SrReF6 (R-3m)

SrReF6 was derived from BaReF6 (R-3m; itself a constructed crystal) by replacing Ba by Sr.

Structure relaxed by HSE06 in our DFT code. Also run on that structure: PBEsol+SOC (VASP). Relaxed separately: r2SCAN (our DFT code).

Computing times, on virtual CPUs of a shared AMD EPYC server
Method | k-points | One run
HSE06 (our DFT code) | 5×5×5 | 59 s on 2 CPUs
r2SCAN (our DFT code) | 5×5×5 | 29 s on 1 CPU
PBEsol+SOC (VASP) | 5×5×5 | not given
TM (VASP) | 5×5×5 | not given
DD-RSH-CAM (our DFT code) | 3×3×3 | 56 s on 1 CPU
One run is the wall time to compute the 8-atom cell from scratch, at fixed geometry with those k-points, plus any analysis of its bands, orbitals and charges, which differs between methods. One run of DD-RSH-CAM (our DFT code) leaves out the run for its permittivity.

A machine-learned potential finds that this structure, once disturbed, distorts and gains at least 43 meV per atom. Bulk SrReF6 was computed with parallel spins. At its relaxed geometry under PBEsol, the lower of two antiparallel starts ends within 15 meV per magnetic atom, so the true order is left open.

The crystal is trigonal (R-3m). Its primitive cell in fractional coordinates:
a, b, c = 4.849, 4.849, 4.849 Å; α, β, γ = 97.36°, 97.36°, 97.36°
F 0.7904 0.4318 0.7904
F 0.2096 0.5682 0.2096
F 0.7904 0.7904 0.4318
F 0.2096 0.2096 0.5682
F 0.4318 0.7904 0.7904
F 0.5682 0.2096 0.2096
Sr 0 0 0
Re 0.5 0.5 0.5

Re has 6 F at 1.95 Å.

Band gap (eV): HSE06 gives 4.09, r2SCAN gives 2.64, PBEsol+SOC gives 1.22
Formation energy (eV/atom): HSE06 gives −2.951, r2SCAN gives −3.068
Spin moment per atom (μB): HSE06 gives 0.38, r2SCAN gives 0.38, PBEsol+SOC gives 0.36
Volume per atom (Å³): HSE06 gives 13.86, r2SCAN gives 13.53

The hybrid DD-RSH-CAM in our DFT code disagrees on the band gap, giving 7.78 eV. TASK in the program GPAW has no result, as it didn't converge within the allowed steps.

At 0 K, PBEsol in our DFT code finds it unstable, with imaginary vibration at the zone centre (down to 54i cm⁻¹).